Relaxed point defects in BaGeN2 (Cmce)

Each is one defect in a periodic cell, named by the atoms that it adds and removes. Nearby atoms may have rearranged, and its site needn't be the most stable one. Unless it was free, the lattice is the bulk crystal's, which may come from another functional.

One Ge vacancy (Ba16Ge15N32), relaxed in r2SCAN:
63
Lattice="-2.9033 5.9338 -7.7013 -2.9033 -5.9338 -7.7013 -17.4199 0 -15.4026" pbc="T T T"
N -20.492 1.178 -26.278
Ge -20.398 -0.711 -25.87
N -18.908 -1.398 -25.033
Ge -17.439 -0.654 -24.198
N -17.396 1.178 -23.769
Ba -20.308 1.725 -23.59
N -19.955 -4.949 -23.295
N -17.471 -1.221 -22.364
N -19.124 -5.297 -22.341
Ge -17.448 0.62 -21.931
N -18.928 -4.5 -21.314
N -18.897 1.359 -21.069
N -16.045 1.413 -21.05
Ge -17.402 -5.278 -20.37
Ge -14.548 0.613 -20.344
N -17.458 4.753 -20.016
N -14.523 -1.233 -19.936
Ba -14.602 3.868 -19.799
Ba -17.4 -1.983 -19.712
Ba -14.485 -3.942 -18.696
Ba -17.546 1.806 -18.618
N -14.496 1.164 -18.517
Ge -14.497 -0.688 -18.097
N -12.991 -1.47 -17.364
N -15.913 -1.492 -17.279
N -13.087 4.474 -17.288
N -10.065 -1.508 -17.211
Ge -11.576 -0.689 -16.486
Ge -17.372 -0.859 -16.32
N -11.575 1.172 -16.121
Ba -14.264 2.104 -16.054
Ba -8.824 1.938 -16.004
Ba -11.652 -3.926 -15.931
Ba -14.585 -2.076 -14.878
Ba -8.685 -2.119 -14.78
Ba -11.574 3.916 -14.817
N -11.659 -1.19 -14.656
Ge -11.601 0.653 -14.258
N -10.233 -4.597 -13.564
N -13.076 1.468 -13.474
N -10.168 1.471 -13.456
Ge -8.579 0.667 -12.76
Ba -5.823 -1.991 -12.309
N -8.83 -1.219 -12.272
Ba -8.765 3.899 -12.07
Ba -8.705 -3.886 -11.093
Ba -5.918 1.997 -10.953
N -6.071 -4.713 -10.898
N -8.683 1.173 -10.827
Ge -8.749 -0.68 -10.469
Ge -5.862 5.333 -10.443
N -7.3 -1.544 -9.701
N -4.359 -1.602 -9.642
Ge -5.842 -0.792 -8.891
N -5.869 1.059 -8.493
N -3.125 4.048 -7.188
Ba -2.865 -2.1 -7.143
N -5.844 -1.324 -7.036
Ge -5.876 0.532 -6.658
N -4.443 1.318 -5.848
Ge -3.009 0.601 -4.981
N -2.993 -1.258 -4.542
N -1.241 -0.728 -2.191
